Relaxed surfaces of Mg5In3 (Fmmm)

Miller indices refer to the conventional cell with roughly a = 6.4 Å, b = 8.9 Å, c = 13.1 Å. A slab's termination, or an adsorbate's site, needn't be the most stable one. Unless it was free, the lattice is the bulk crystal's, which may come from another functional.

A (110) slab (15 In and 25 Mg atoms), relaxed in r2SCAN:
40
Lattice="5.4396 0 0 0 12.8141 0 0 0 24.685" pbc="T T F"
Mg 0.847 1.601 7.139
In 3.561 3.278 7.111
Mg 3.581 6.407 7.139
In 3.561 9.536 7.111
Mg 0.847 11.213 7.139
In 3.514 0 7.218
Mg 0.833 4.789 7.199
Mg 0.833 8.026 7.199
Mg 5.426 0 9.753
Mg 2.69 1.613 9.775
In 5.407 3.088 9.753
Mg 2.721 4.795 9.761
In 5.429 6.407 9.784
Mg 2.721 8.019 9.761
In 5.407 9.726 9.753
Mg 2.69 11.202 9.775
In 1.878 0 12.342
Mg 4.598 1.6 12.342
In 1.878 3.318 12.342
Mg 4.598 4.791 12.342
Mg 1.878 6.407 12.342
Mg 4.598 8.024 12.342
In 1.878 9.496 12.342
Mg 4.598 11.214 12.342
Mg 3.77 0 14.932
Mg 1.066 1.613 14.91
In 3.788 3.088 14.932
Mg 1.035 4.795 14.924
In 3.767 6.407 14.901
Mg 1.035 8.019 14.924
In 3.788 9.726 14.932
Mg 1.066 11.202 14.91
In 0.242 0 17.467
Mg 2.909 1.601 17.546
Mg 2.923 4.789 17.486
Mg 0.175 6.407 17.546
Mg 2.923 8.026 17.486
Mg 2.909 11.213 17.546
In 0.195 3.278 17.574
In 0.195 9.536 17.574

A (012) slab (15 In and 25 Mg atoms), relaxed in r2SCAN:
40
Lattice="6.3924 0 0 -3.1962 10.8878 0 0 0 24.8745" pbc="T T F"
In 0 1.888 7.211
Mg 0 7.34 7.185
Mg -1.598 10.11 7.243
Mg 1.598 10.11 7.243
In 3.196 1.917 7.327
Mg 1.57 4.593 7.267
Mg 4.823 4.593 7.267
In 3.196 7.366 7.256
Mg 3.196 3.758 9.842
In 0 9.154 9.771
Mg 1.609 1.044 9.876
Mg 4.783 1.044 9.876
In 0 3.763 9.898
Mg -1.59 6.486 9.853
Mg 1.59 6.486 9.853
In 3.196 9.254 9.912
Mg 0 0.212 12.437
In 3.196 0.212 12.437
In 3.196 5.595 12.356
Mg -1.593 8.367 12.423
Mg 1.593 8.367 12.423
Mg 1.603 2.944 12.451
Mg 4.789 2.944 12.451
In 0 5.716 12.519
In 0 2.057 14.963
Mg 1.606 4.825 15.021
Mg 4.787 4.825 15.021
In 3.196 7.548 14.977
Mg 0 7.553 15.033
Mg -1.587 10.267 14.999
Mg 1.587 10.267 14.999
In 3.196 2.157 15.103
In 0 9.395 17.547
Mg 1.598 1.201 17.631
Mg 4.794 1.201 17.631
In 0 3.945 17.619
Mg -1.626 6.718 17.607
Mg 1.626 6.718 17.607
Mg 3.196 3.971 17.69
In 3.196 9.423 17.663

A (001) slab (12 In and 20 Mg atoms), relaxed in r2SCAN:
32
Lattice="6.3924 0 0 0 8.803 0 0 0 27.1541" pbc="T T F"
Mg 0 0 7.316
In 3.196 0 7.396
Mg 1.604 2.191 8.8
Mg 4.788 2.191 8.8
Mg 1.604 6.612 8.8
Mg 4.788 6.612 8.8
In 3.196 4.401 10.171
In 0 4.401 10.293
In 0 0 10.435
In 3.196 0 10.531
Mg 1.595 2.233 11.987
Mg 4.798 2.233 11.987
Mg 1.595 6.57 11.987
Mg 4.798 6.57 11.987
In 3.196 4.401 13.506
In 0 0 13.648
Mg 3.196 0 13.602
Mg 0 4.401 13.552
Mg 1.601 2.169 15.167
Mg 4.791 2.169 15.167
Mg 1.601 6.634 15.167
Mg 4.791 6.634 15.167
In 0 4.401 16.623
In 3.196 4.401 16.719
In 3.196 0 16.861
In 0 0 16.983
Mg 1.592 2.21 18.354
Mg 4.8 2.21 18.354
Mg 1.592 6.593 18.354
Mg 4.8 6.593 18.354
In 0 4.401 19.758
Mg 3.196 4.401 19.839

A (111) slab (18 In and 30 Mg atoms), relaxed in r2SCAN:
48
Lattice="7.16 0 0 2.8535 10.4982 0 0 0 28.7294" pbc="T T F"
In 8.862 8.853 7.376
Mg 2.273 5.884 7.827
Mg 0.865 0.552 7.885
In 2.939 2.944 8.329
In 4.481 8.113 8.416
Mg 6.589 10.404 8.821
Mg 5.052 5.168 8.985
Mg 5.721 2.155 9.523
Mg 7.191 7.37 9.486
Mg 7.908 4.396 10.137
Mg 9.345 9.673 10.296
In 1.398 1.468 10.725
In 2.827 6.683 10.777
Mg 3.575 3.616 11.356
Mg 5.071 8.918 11.354
In 4.329 0.616 11.967
In 5.759 5.859 12.01
Mg 6.455 2.823 12.551
Mg 7.877 8.04 12.572
In 1.533 5.03 13.221
In 2.946 10.277 13.226
Mg 2.151 2.033 13.734
Mg 3.592 7.288 13.774
Mg 4.307 4.265 14.365
Mg 5.733 9.514 14.365
Mg 5.021 1.241 14.956
Mg 6.462 6.497 14.995
In 7.08 3.5 15.508
In 8.52 8.751 15.504
Mg 0.736 0.489 16.157
Mg 2.158 5.706 16.178
In 2.854 2.671 16.72
In 4.284 7.914 16.762
Mg 5.038 4.914 17.373
Mg 6.396 10.11 17.376
In 5.786 1.846 17.952
In 7.215 7.061 18.004
Mg 9.281 9.355 18.434
Mg 7.865 4.134 18.592
Mg 1.422 1.16 19.243
Mg 2.892 6.375 19.206
Mg 3.562 3.362 19.745
Mg 4.878 8.623 19.909
In 4.133 0.416 20.314
In 5.674 5.585 20.4
Mg 7.748 7.978 20.844
Mg 6.34 2.645 20.902
In 9.765 10.175 21.353
